Relaxed surfaces of Sr3Sn5 (Cmcm)

Miller indices refer to the conventional cell with roughly a = 10.6 Å, b = 8.6 Å, c = 10.9 Å. A slab's termination, or an adsorbate's site, needn't be the most stable one. Unless it was free, the lattice is the bulk crystal's, which may come from another functional.

A (111) slab (20 Sn and 12 Sr atoms), relaxed in r2SCAN:
32
Lattice="6.9013 0 0 1.4595 12.8369 0 0 0 25.738" pbc="T T F"
Sr 1.933 5.547 8.077
Sn 5.416 5.105 8.364
Sn 3.73 2.611 8.54
Sr 5.088 8.611 8.51
Sn 7.057 11.367 8.472
Sr 0.216 1.745 8.974
Sn 1.612 8.76 9.018
Sn 3.082 11.369 9.153
Sn 3.802 6.325 10.814
Sn 2.18 3.713 11.031
Sn 5.162 3.627 11.05
Sr 3.793 0.342 11.16
Sn 6.874 9.965 11.192
Sn 1.784 12.347 11.648
Sr 7.172 6.523 11.7
Sr 3.545 9.276 12.259
Sr 0.437 2.22 13.479
Sr 3.711 4.973 14.038
Sn 3.657 11.986 14.09
Sn 4.009 1.532 14.546
Sr 7.091 11.155 14.578
Sn 1.803 7.783 14.707
Sn 5.721 7.87 14.688
Sn 7.082 5.171 14.924
Sn 0.9 0.127 16.585
Sn 2.37 2.737 16.72
Sr 3.766 9.751 16.764
Sr 5.795 2.886 17.228
Sn 7.154 8.885 17.198
Sn 3.826 0.129 17.266
Sn 5.467 6.391 17.374
Sr 2.049 5.949 17.661

A (110) slab (20 Sn and 12 Sr atoms), relaxed in r2SCAN:
32
Lattice="6.9013 0 0 0 10.9218 0 0 0 28.2524" pbc="T T F"
Sn 0.293 2.73 7.539
Sn 3.172 2.73 8.025
Sr 5.173 0.203 8.906
Sr 5.173 5.258 8.906
Sn 1.668 0.584 9.361
Sn 1.668 4.877 9.361
Sr 1.889 8.191 10.017
Sn 6.872 2.73 10.606
Sn 5.413 8.191 10.62
Sr 3.512 2.73 11.79
Sn 3.759 6.03 12.043
Sn 3.759 10.352 12.043
Sr 0.248 0.011 12.754
Sr 0.248 5.45 12.754
Sn 2.175 8.191 13.564
Sn 5.158 8.191 13.726
Sn 5.726 2.73 14.526
Sn 1.807 2.73 14.688
Sr 3.734 5.472 15.499
Sr 3.734 10.911 15.499
Sn 0.223 0.569 16.209
Sn 0.223 4.891 16.209
Sr 0.47 8.191 16.463
Sn 5.471 2.73 17.633
Sn 4.012 8.191 17.647
Sr 2.093 2.73 18.235
Sn 2.314 6.045 18.892
Sn 2.314 10.338 18.892
Sr 5.711 5.664 19.347
Sr 5.711 10.718 19.347
Sn 0.81 8.191 20.227
Sn 3.689 8.191 20.714

A (221) slab (40 Sn and 24 Sr atoms), relaxed in r2SCAN:
64
Lattice="6.9013 0 0 1.4595 22.8614 0 0 0 29.2915" pbc="T T F"
Sn 0.307 2.483 7.557
Sn 3.188 2.327 8.014
Sr 6.659 22.508 8.18
Sr 3.398 19.453 8.497
Sn 3.148 22.767 8.725
Sn 6.872 19.124 8.914
Sr 5.19 4.519 9.565
Sn 5.168 16.745 9.688
Sn 1.688 4.033 9.896
Sr 1.668 16.051 10.303
Sn 6.883 1.621 10.503
Sn 7.055 12.816 10.545
Sn 5.26 20.943 10.967
Sr 5.066 10.187 11.231
Sn 3.065 13 11.232
Sr 1.884 7.031 11.47
Sr 3.528 1.295 11.643
Sn 1.601 10.422 11.7
Sn 3.644 18.432 11.82
Sr 1.731 21.285 11.813
Sn 6.604 18.355 11.868
Sn 5.406 6.856 12.023
Sn 3.784 4.384 12.788
Sr 5.255 15.206 12.762
Sr 0.257 3.604 13.328
Sn 1.783 14.542 13.426
Sn 6.878 12.115 13.526
Sn 3.754 8.479 14.033
Sn 5.718 0.49 14.271
Sn 1.822 0.434 14.407
Sr 5.197 20.423 14.457
Sr 1.901 17.611 14.565
Sr 3.541 11.705 14.727
Sr 7.146 8.894 14.834
Sn 2.16 6.021 14.885
Sn 5.166 5.965 15.02
Sn 1.688 20.838 15.259
Sn 5.465 17.201 15.765
Sn 3.658 14.775 15.866
Sr 3.725 2.851 15.963
Sn 0.198 2.072 16.504
Sr 7.088 14.111 16.53
Sn 6.938 22.461 17.268
Sn 5.739 10.962 17.423
Sr 3.711 8.032 17.479
Sn 1.797 10.884 17.472
Sr 0.454 5.161 17.648
Sn 3.84 18.895 17.591
Sr 3.558 22.286 17.822
Sn 2.376 16.316 18.06
Sr 7.277 19.13 18.06
Sn 7.083 8.373 18.324
Sn 5.288 16.5 18.747
Sn 4.001 4.834 18.788
Sr 3.774 13.266 18.989
Sn 2.294 2.423 19.395
Sn 7.175 12.572 19.604
Sr 5.694 1.936 19.727
Sn 5.471 10.193 20.377
Sn 2.294 6.549 20.566
Sr 2.044 9.864 20.794
Sr 5.684 6.809 21.112
Sn 0.794 4.128 21.277
Sn 3.675 3.972 21.734

A (101) slab (30 Sn and 18 Sr atoms), relaxed in r2SCAN:
48
Lattice="8.6667 0 0 0 15.3195 0 0 0 26.0875" pbc="T T F"
Sn 1.576 0.441 7.718
Sn 2.758 8.1 7.718
Sn 1.576 3.457 7.798
Sn 2.758 11.116 7.798
Sn 3.912 1.954 8.7
Sn 0.421 9.614 8.7
Sr 0.086 6.248 8.989
Sr 4.247 13.908 8.989
Sr 7.371 1.905 9.179
Sr 5.629 9.564 9.179
Sr 4.093 5.462 9.708
Sr 0.24 13.122 9.708
Sn 1.983 0.681 10.685
Sn 2.35 8.341 10.685
Sn 1.333 3.62 10.785
Sn 3.001 11.279 10.785
Sn 6.982 4.338 11.431
Sn 6.019 11.998 11.431
Sn 6.751 7.324 11.494
Sn 6.249 14.984 11.494
Sr 4.31 2.468 12.652
Sr 0.023 10.128 12.652
Sr 1.167 5.967 13.044
Sn 4.598 5.967 13.044
Sr 3.166 13.627 13.044
Sn 8.402 13.627 13.044
Sr 0.023 1.805 13.436
Sr 4.31 9.465 13.436
Sn 6.751 4.609 14.593
Sn 6.249 12.269 14.593
Sn 6.982 7.595 14.656
Sn 6.019 15.255 14.656
Sn 3.001 0.654 15.302
Sn 1.333 8.314 15.302
Sn 2.35 3.593 15.402
Sn 1.983 11.252 15.402
Sr 4.093 6.471 16.379
Sr 0.24 14.131 16.379
Sr 5.629 2.369 16.909
Sr 7.371 10.029 16.909
Sr 0.086 5.685 17.099
Sr 4.247 13.345 17.099
Sn 0.421 2.32 17.387
Sn 3.912 9.979 17.387
Sn 2.758 0.817 18.289
Sn 1.576 8.477 18.289
Sn 2.758 3.833 18.369
Sn 1.576 11.493 18.369

A (111) slab with CO2H added as an adsorbate (1 C, 1 H, 2 O, 20 Sn and 12 Sr atoms), relaxed in RPBE with the first 16 atoms held:
36
Lattice="7.019 0 0 1.5206 13.0931 0 0 0 25.8703" pbc="T T F"
Sr 1.976 5.717 6.828
Sn 5.496 5.278 7.097
Sn 3.793 2.714 7.256
Sr 5.269 8.81 7.298
Sn 7.279 11.726 7.416
Sr 0.221 1.869 7.704
Sn 1.713 8.988 7.847
Sn 3.297 11.631 7.85
Sn 3.835 6.541 9.614
Sn 2.193 3.832 9.799
Sn 5.232 3.76 9.828
Sr 3.796 0.425 9.986
Sn 6.957 10.13 10.097
Sn 1.753 12.612 10.287
Sr 7.274 6.671 10.503
Sr 3.569 9.574 11.084
Sr 0.428 2.285 12.314
Sr 3.688 5.158 12.886
Sn 3.768 12.341 13.066
Sn 4.105 1.692 13.247
Sn 5.718 8.136 13.432
Sr 7.231 11.408 13.387
Sn 1.763 7.971 13.619
Sn 7.086 5.342 13.824
Sn 2.406 2.832 15.44
Sn 0.721 0.238 15.492
Sr 3.715 9.998 15.638
Sn 3.756 0.106 15.929
Sn 5.29 6.643 16.069
Sn 7.148 9.074 16.064
Sr 5.848 3.076 16.393
Sr 1.8 5.96 16.799
C 7.302 4.261 18.346
O 6.507 3.442 18.839
O 1.11 4.964 19.249
H 0.917 4.671 20.17

A (111) slab with CO2H added as an adsorbate (1 C, 1 H, 2 O, 20 Sn and 12 Sr atoms), relaxed in RPBE with the first 16 atoms held:
36
Lattice="7.019 0 0 1.5206 13.0931 0 0 0 25.8703" pbc="T T F"
Sr 1.976 5.717 6.828
Sn 5.496 5.278 7.097
Sn 3.793 2.714 7.256
Sr 5.269 8.81 7.298
Sn 7.279 11.726 7.416
Sr 0.221 1.869 7.704
Sn 1.713 8.988 7.847
Sn 3.297 11.631 7.85
Sn 3.835 6.541 9.614
Sn 2.193 3.832 9.799
Sn 5.232 3.76 9.828
Sr 3.796 0.425 9.986
Sn 6.957 10.13 10.097
Sn 1.753 12.612 10.287
Sr 7.274 6.671 10.503
Sr 3.569 9.574 11.084
Sr 0.426 2.288 12.304
Sr 3.693 5.16 12.886
Sn 3.761 12.339 13.06
Sn 4.108 1.69 13.247
Sn 5.722 8.143 13.425
Sr 7.226 11.413 13.387
Sn 1.766 7.964 13.629
Sn 7.1 5.343 13.842
Sn 2.391 2.838 15.424
Sn 0.72 0.242 15.492
Sr 3.719 10.007 15.637
Sn 3.752 0.115 15.937
Sn 5.272 6.647 16.046
Sn 7.145 9.071 16.055
Sr 5.822 3.064 16.336
Sr 1.797 5.943 16.901
O 7.028 4.012 18.222
C 0.588 4.435 19.286
O 1.501 5.305 19.307
H 7.271 3.999 20.253

A (111) slab (20 Sn and 12 Sr atoms), relaxed in RPBE with the first 16 atoms held:
32
Lattice="7.019 0 0 1.5206 13.0931 0 0 0 25.8703" pbc="T T F"
Sr 1.976 5.717 6.828
Sn 5.496 5.278 7.097
Sn 3.793 2.714 7.256
Sr 5.269 8.81 7.298
Sn 7.279 11.726 7.416
Sr 0.221 1.869 7.704
Sn 1.713 8.988 7.847
Sn 3.297 11.631 7.85
Sn 3.835 6.541 9.614
Sn 2.193 3.832 9.799
Sn 5.232 3.76 9.828
Sr 3.796 0.425 9.986
Sn 6.957 10.13 10.097
Sn 1.753 12.612 10.287
Sr 7.274 6.671 10.503
Sr 3.569 9.574 11.084
Sr 0.404 2.275 12.29
Sr 3.715 5.169 12.87
Sn 3.746 12.33 13.083
Sn 4.042 1.709 13.286
Sr 7.191 11.423 13.393
Sn 5.758 8.084 13.547
Sn 1.777 8.008 13.579
Sn 7.165 5.309 13.761
Sn 0.66 0.231 15.51
Sn 2.247 2.858 15.544
Sr 3.75 9.981 15.668
Sn 3.697 0.127 15.967
Sr 5.717 3.049 16.084
Sn 7.19 9.135 16.12
Sn 5.498 6.579 16.282
Sr 2.006 6.124 16.544
